Relaxed structures: P-3m1 Ta2C(10-10) on Cmcm SrSn(001)

4 cells of Ta2C(10-10) on 2 of SrSn(001), with [0001] along [100]; the film is strained by +2.8% and −2.8% in the plane and −0.1% along its normal. The learned potential PET-MAD placed the film on the substrate, for up to three pairs of terminations. DFT then relaxed up to 6 Å on each side of the interface, with the rest of the substrate held and the rest of the film rigid, and the same atoms of each slab alone.

The interface (20 C, 12 Sn, 12 Sr and 40 Ta atoms), relaxed in r2SCAN+rVV10:
84
Lattice="5.0708 0 0 0 12.0675 0 0 0 40.32" pbc="T T F"
Sr 0.002 1.583 7.228
Sn 0.002 5.172 7.234
Sr 2.538 7.617 7.228
Sn 2.537 11.206 7.234
Sr 2.538 4.346 9.531
Sr 0.003 10.379 9.531
Sn 2.535 0.861 9.559
Sn 0 6.895 9.559
Sr 0 1.642 11.86
Sn 0 5.078 11.86
Sr 2.535 7.675 11.86
Sn 2.535 11.112 11.86
Sn 2.549 0.954 14.127
Sn 5.031 6.866 14.125
Sr 0.021 10.395 14.129
Sr 2.51 4.351 14.22
Sr 2.459 7.683 16.213
Sn 2.594 11.166 16.21
Sn 5.013 5.101 16.562
Sr 0.113 1.282 17.196
Sn 4.908 7.272 18.543
Sr 2.468 4.615 18.988
Sr 2.501 9.966 19.15
Sn 2.761 1.228 19.799
Ta 0.065 2.715 20.963
Ta 0.048 5.728 21.049
Ta 0.052 8.707 21.024
Ta 0.04 11.762 21.004
C 1.356 4.216 21.671
C 1.35 7.225 21.742
C 1.33 10.239 21.68
C 1.297 1.204 21.76
Ta 2.625 2.717 22.539
Ta 2.614 11.748 22.533
Ta 2.623 5.721 22.568
Ta 2.618 8.733 22.566
Ta 0.093 1.197 23.62
Ta 0.108 4.203 23.602
Ta 0.079 7.227 23.617
Ta 0.103 10.249 23.601
C 1.442 2.698 24.426
C 1.437 5.713 24.429
C 1.437 8.738 24.429
C 1.435 11.754 24.431
Ta 2.719 1.19 25.307
Ta 2.726 4.204 25.313
Ta 2.72 7.225 25.32
Ta 2.724 10.245 25.311
Ta 0.18 2.707 26.254
Ta 0.18 5.724 26.254
Ta 0.18 8.741 26.254
Ta 0.18 11.758 26.254
C 1.47 1.187 27.151
C 1.47 4.204 27.151
C 1.47 7.221 27.151
C 1.47 10.238 27.151
Ta 2.764 2.68 28.048
Ta 2.764 5.697 28.048
Ta 2.764 8.714 28.048
Ta 2.764 11.731 28.048
Ta 0.201 1.181 28.97
Ta 0.201 4.198 28.97
Ta 0.201 7.215 28.97
Ta 0.201 10.232 28.97
C 1.48 2.687 29.864
C 1.48 5.704 29.864
C 1.48 8.72 29.864
C 1.48 11.737 29.864
Ta 2.838 1.175 30.672
Ta 2.838 4.192 30.672
Ta 2.838 7.209 30.672
Ta 2.838 10.226 30.672
Ta 0.308 2.685 31.7
Ta 0.308 5.702 31.7
Ta 0.308 8.719 31.7
Ta 0.308 11.736 31.7
C 1.576 1.175 32.607
C 1.576 4.192 32.607
C 1.576 7.209 32.607
C 1.576 10.226 32.607
Ta 2.878 2.681 33.158
Ta 2.878 5.698 33.158
Ta 2.878 8.715 33.158
Ta 2.878 11.732 33.158

The strained slab of P-3m1 Ta2C(10-10) alone (20 C and 40 Ta atoms), relaxed in r2SCAN+rVV10:
60
Lattice="5.0708 0 0 0 12.0675 0 0 0 25.6" pbc="T T F"
Ta 5.055 2.702 6.744
Ta 5.055 5.719 6.744
Ta 5.055 8.736 6.744
Ta 5.055 11.752 6.744
C 1.305 1.193 7.318
C 1.305 4.21 7.318
C 1.305 7.227 7.318
C 1.305 10.244 7.318
Ta 2.558 2.702 8.217
Ta 2.558 5.719 8.217
Ta 2.558 8.736 8.217
Ta 2.558 11.753 8.217
Ta 0.051 1.194 9.255
Ta 0.051 4.211 9.255
Ta 0.051 7.228 9.255
Ta 0.051 10.245 9.255
C 1.404 2.701 10.088
C 1.404 5.718 10.088
C 1.404 8.735 10.088
C 1.404 11.752 10.088
Ta 2.688 1.19 10.967
Ta 2.688 4.207 10.967
Ta 2.688 7.224 10.967
Ta 2.688 10.241 10.967
Ta 0.14 2.708 11.901
Ta 0.14 5.725 11.901
Ta 0.14 8.742 11.901
Ta 0.14 11.758 11.901
C 1.43 1.188 12.799
C 1.43 4.205 12.799
C 1.43 7.221 12.799
C 1.43 10.238 12.799
Ta 2.724 2.681 13.695
Ta 2.724 5.698 13.695
Ta 2.724 8.715 13.695
Ta 2.724 11.732 13.695
Ta 0.161 1.182 14.618
Ta 0.161 4.199 14.618
Ta 0.161 7.216 14.618
Ta 0.161 10.232 14.618
C 1.441 2.687 15.511
C 1.441 5.704 15.511
C 1.441 8.721 15.511
C 1.441 11.738 15.511
Ta 2.798 1.176 16.319
Ta 2.798 4.193 16.319
Ta 2.798 7.21 16.319
Ta 2.798 10.226 16.319
Ta 0.268 2.686 17.347
Ta 0.268 5.703 17.347
Ta 0.268 8.72 17.347
Ta 0.268 11.736 17.347
C 1.536 1.176 18.255
C 1.536 4.192 18.255
C 1.536 7.209 18.255
C 1.536 10.226 18.255
Ta 2.838 2.682 18.805
Ta 2.838 5.699 18.805
Ta 2.838 8.715 18.805
Ta 2.838 11.732 18.805

The interface (20 C, 12 Sn, 12 Sr and 40 Ta atoms), relaxed in r2SCAN+rVV10:
84
Lattice="5.0708 0 0 0 12.0675 0 0 0 40.32" pbc="T T F"
Sr 0.002 1.583 7.266
Sn 0.002 5.172 7.272
Sr 2.538 7.617 7.266
Sn 2.537 11.206 7.272
Sn 2.535 0.861 9.597
Sr 2.538 4.346 9.569
Sn 0 6.895 9.597
Sr 0.003 10.379 9.569
Sr 0 1.642 11.898
Sn 0 5.078 11.898
Sr 2.535 7.675 11.898
Sn 2.535 11.112 11.898
Sn 2.574 0.837 14.185
Sr 2.453 4.342 14.189
Sn 5.029 6.896 14.199
Sr 0.068 10.366 14.228
Sr 0.043 1.583 16.432
Sn 4.859 5.021 16.422
Sr 2.492 7.694 16.469
Sn 2.729 11.133 16.484
Sr 2.217 4.561 18.58
Sr 0.726 10.686 19.079
Sn 0.895 7.524 19.777
Sn 0.867 1.753 19.853
C 2.262 0.12 20.725
C 2.358 6.116 20.73
C 2.28 9.167 20.713
C 2.342 3.15 20.767
Ta 3.47 1.606 21.593
Ta 3.478 7.674 21.567
Ta 3.366 10.678 21.583
Ta 3.466 4.637 21.654
Ta 0.907 0.108 22.416
Ta 0.945 3.157 22.447
Ta 0.954 6.124 22.418
Ta 0.916 9.167 22.405
C 2.21 1.619 23.344
C 2.216 7.656 23.327
C 2.182 10.669 23.343
C 2.221 4.641 23.372
Ta 3.507 0.105 24.257
Ta 3.52 3.119 24.27
Ta 3.522 6.156 24.262
Ta 3.51 9.165 24.251
Ta 0.967 7.659 25.146
Ta 0.964 1.621 25.155
Ta 0.971 4.644 25.155
Ta 0.959 10.671 25.151
C 2.254 0.113 26.051
C 2.254 3.13 26.051
C 2.254 6.146 26.051
C 2.254 9.163 26.051
Ta 3.548 1.606 26.948
Ta 3.548 4.623 26.948
Ta 3.548 7.64 26.948
Ta 3.548 10.657 26.948
Ta 0.964 0.124 27.838
Ta 0.964 3.141 27.838
Ta 0.964 6.158 27.838
Ta 0.964 9.175 27.838
C 2.262 1.625 28.738
C 2.262 4.642 28.738
C 2.262 7.659 28.738
C 2.262 10.675 28.738
Ta 3.549 0.112 29.61
Ta 3.549 3.129 29.61
Ta 3.549 6.146 29.61
Ta 3.549 9.163 29.61
Ta 1.005 1.624 30.548
Ta 1.005 4.64 30.548
Ta 1.005 7.657 30.548
Ta 1.005 10.674 30.548
C 2.319 0.115 31.422
C 2.319 3.132 31.422
C 2.319 6.149 31.422
C 2.319 9.165 31.422
Ta 3.633 1.622 32.286
Ta 3.633 4.639 32.286
Ta 3.633 7.656 32.286
Ta 3.633 10.673 32.286
Ta 1.009 0.114 33.105
Ta 1.009 3.131 33.105
Ta 1.009 6.148 33.105
Ta 1.009 9.165 33.105

The strained slab of P-3m1 Ta2C(10-10) alone (20 C and 40 Ta atoms), relaxed in r2SCAN+rVV10:
60
Lattice="5.0708 0 0 0 12.0675 0 0 0 25.6" pbc="T T F"
C 2.263 0.083 6.645
C 2.263 3.1 6.645
C 2.263 6.117 6.645
C 2.263 9.134 6.645
Ta 3.398 1.591 7.376
Ta 3.398 4.608 7.376
Ta 3.397 7.625 7.376
Ta 3.398 10.642 7.376
Ta 0.957 0.083 8.21
Ta 0.957 3.1 8.21
Ta 0.957 6.117 8.21
Ta 0.957 9.134 8.21
C 2.192 1.591 9.173
C 2.192 4.608 9.173
C 2.192 7.625 9.173
C 2.192 10.642 9.173
Ta 3.498 0.082 10.084
Ta 3.498 3.099 10.084
Ta 3.498 6.116 10.084
Ta 3.498 9.133 10.084
Ta 0.936 1.594 10.969
Ta 0.936 4.611 10.969
Ta 0.936 7.628 10.969
Ta 0.936 10.645 10.969
C 2.229 0.084 11.875
C 2.229 3.101 11.875
C 2.229 6.117 11.875
C 2.229 9.134 11.875
Ta 3.523 1.577 12.772
Ta 3.523 4.594 12.772
Ta 3.523 7.611 12.772
Ta 3.523 10.628 12.772
Ta 0.939 0.095 13.662
Ta 0.939 3.112 13.662
Ta 0.939 6.129 13.662
Ta 0.939 9.146 13.662
C 2.238 1.596 14.562
C 2.238 4.613 14.562
C 2.238 7.63 14.562
C 2.238 10.646 14.562
Ta 3.525 0.083 15.434
Ta 3.525 3.1 15.434
Ta 3.525 6.117 15.434
Ta 3.525 9.134 15.434
Ta 0.981 1.595 16.372
Ta 0.981 4.611 16.372
Ta 0.981 7.628 16.372
Ta 0.981 10.645 16.372
C 2.295 0.086 17.245
C 2.295 3.103 17.245
C 2.295 6.12 17.245
C 2.295 9.136 17.245
Ta 3.609 1.593 18.11
Ta 3.609 4.61 18.11
Ta 3.609 7.627 18.11
Ta 3.609 10.644 18.11
Ta 0.985 0.085 18.929
Ta 0.985 3.102 18.929
Ta 0.985 6.119 18.929
Ta 0.985 9.136 18.929

The interface (20 C, 12 Sn, 12 Sr and 40 Ta atoms), relaxed in r2SCAN+rVV10:
84
Lattice="5.0708 0 0 0 12.0675 0 0 0 40.32" pbc="T T F"
Sr 0.002 1.583 7.222
Sn 0.002 5.172 7.228
Sr 2.538 7.617 7.222
Sn 2.537 11.206 7.228
Sr 2.538 4.346 9.526
Sr 0.003 10.379 9.526
Sn 2.535 0.861 9.553
Sn 0 6.895 9.553
Sr 0 1.642 11.855
Sn 0 5.078 11.855
Sr 2.535 7.675 11.855
Sn 2.535 11.112 11.855
Sn 2.55 0.934 14.135
Sr 2.452 4.372 14.086
Sn 5.047 6.963 14.128
Sr 0.079 10.421 14.099
Sn 4.843 5.011 16.324
Sr 2.503 7.551 16.449
Sn 2.762 11.086 16.351
Sr 0.001 1.539 16.531
Sr 0.483 10.109 18.44
Sr 2.083 4.165 18.478
Sn 4.947 6.76 18.707
Sn 2.554 0.74 18.787
Ta 3.88 2.208 20.809
Ta 3.739 8.268 20.804
Ta 3.942 5.114 20.898
Ta 3.72 11.117 20.867
Ta 1.12 0.628 21.599
Ta 1.174 6.666 21.609
Ta 1.206 3.633 21.696
Ta 1.09 9.685 21.719
C 2.497 2.114 22.505
C 2.482 5.169 22.53
C 2.444 8.159 22.529
C 2.421 11.209 22.544
Ta 3.754 0.623 23.44
Ta 3.764 6.677 23.439
Ta 3.771 3.644 23.46
Ta 3.739 9.676 23.457
Ta 1.217 2.135 24.327
Ta 1.215 5.161 24.329
Ta 1.202 8.169 24.343
Ta 1.198 11.199 24.346
C 2.499 0.631 25.239
C 2.492 3.645 25.241
C 2.498 6.661 25.239
C 2.482 9.681 25.248
Ta 3.791 2.13 26.136
Ta 3.791 5.147 26.136
Ta 3.791 8.164 26.136
Ta 3.791 11.181 26.136
Ta 1.207 0.648 27.027
Ta 1.207 3.665 27.027
Ta 1.207 6.682 27.027
Ta 1.207 9.699 27.027
C 2.497 2.145 27.924
C 2.497 5.162 27.924
C 2.497 8.179 27.924
C 2.497 11.195 27.924
Ta 3.791 0.633 28.824
Ta 3.791 3.65 28.824
Ta 3.791 6.667 28.824
Ta 3.791 9.684 28.824
Ta 1.207 2.144 29.674
Ta 1.207 5.161 29.674
Ta 1.207 8.178 29.674
Ta 1.207 11.194 29.674
C 2.506 0.635 30.612
C 2.506 3.652 30.612
C 2.506 6.669 30.612
C 2.506 9.686 30.612
Ta 3.752 2.142 31.571
Ta 3.752 5.158 31.571
Ta 3.752 8.175 31.571
Ta 3.752 11.192 31.571
Ta 1.293 0.635 32.385
Ta 1.293 3.652 32.385
Ta 1.293 6.669 32.385
Ta 1.293 9.686 32.385
C 2.402 2.142 33.126
C 2.402 5.159 33.126
C 2.402 8.176 33.126
C 2.402 11.193 33.126

The strained slab of P-3m1 Ta2C(10-10) alone (20 C and 40 Ta atoms), relaxed in r2SCAN+rVV10:
60
Lattice="5.0708 0 0 0 12.0675 0 0 0 25.6" pbc="T T F"
Ta 3.745 2.151 6.657
Ta 3.745 5.166 6.657
Ta 3.746 8.185 6.658
Ta 3.745 11.2 6.657
Ta 1.092 0.643 7.467
Ta 1.092 3.66 7.467
Ta 1.092 6.677 7.467
Ta 1.092 9.694 7.467
C 2.426 2.151 8.328
C 2.426 5.168 8.328
C 2.426 8.185 8.328
C 2.426 11.202 8.328
Ta 3.732 0.642 9.247
Ta 3.732 3.659 9.248
Ta 3.732 6.676 9.247
Ta 3.732 9.693 9.247
Ta 1.189 2.154 10.141
Ta 1.189 5.17 10.141
Ta 1.189 8.187 10.141
Ta 1.189 11.204 10.141
C 2.471 0.642 11.047
C 2.471 3.659 11.047
C 2.471 6.676 11.047
C 2.471 9.693 11.047
Ta 3.767 2.143 11.94
Ta 3.767 5.16 11.94
Ta 3.767 8.177 11.94
Ta 3.767 11.194 11.94
Ta 1.183 0.661 12.831
Ta 1.183 3.678 12.831
Ta 1.183 6.695 12.831
Ta 1.183 9.712 12.831
C 2.473 2.158 13.728
C 2.473 5.175 13.728
C 2.473 8.191 13.728
C 2.473 11.208 13.728
Ta 3.768 0.646 14.628
Ta 3.768 3.663 14.628
Ta 3.768 6.68 14.628
Ta 3.768 9.697 14.628
Ta 1.183 2.157 15.478
Ta 1.183 5.174 15.478
Ta 1.183 8.191 15.478
Ta 1.183 11.207 15.478
C 2.482 0.648 16.416
C 2.482 3.665 16.416
C 2.482 6.682 16.416
C 2.482 9.699 16.416
Ta 3.729 2.154 17.375
Ta 3.729 5.171 17.375
Ta 3.729 8.188 17.375
Ta 3.729 11.205 17.375
Ta 1.27 0.648 18.189
Ta 1.27 3.665 18.189
Ta 1.27 6.681 18.189
Ta 1.27 9.698 18.189
C 2.378 2.155 18.93
C 2.378 5.172 18.93
C 2.378 8.188 18.93
C 2.378 11.205 18.93
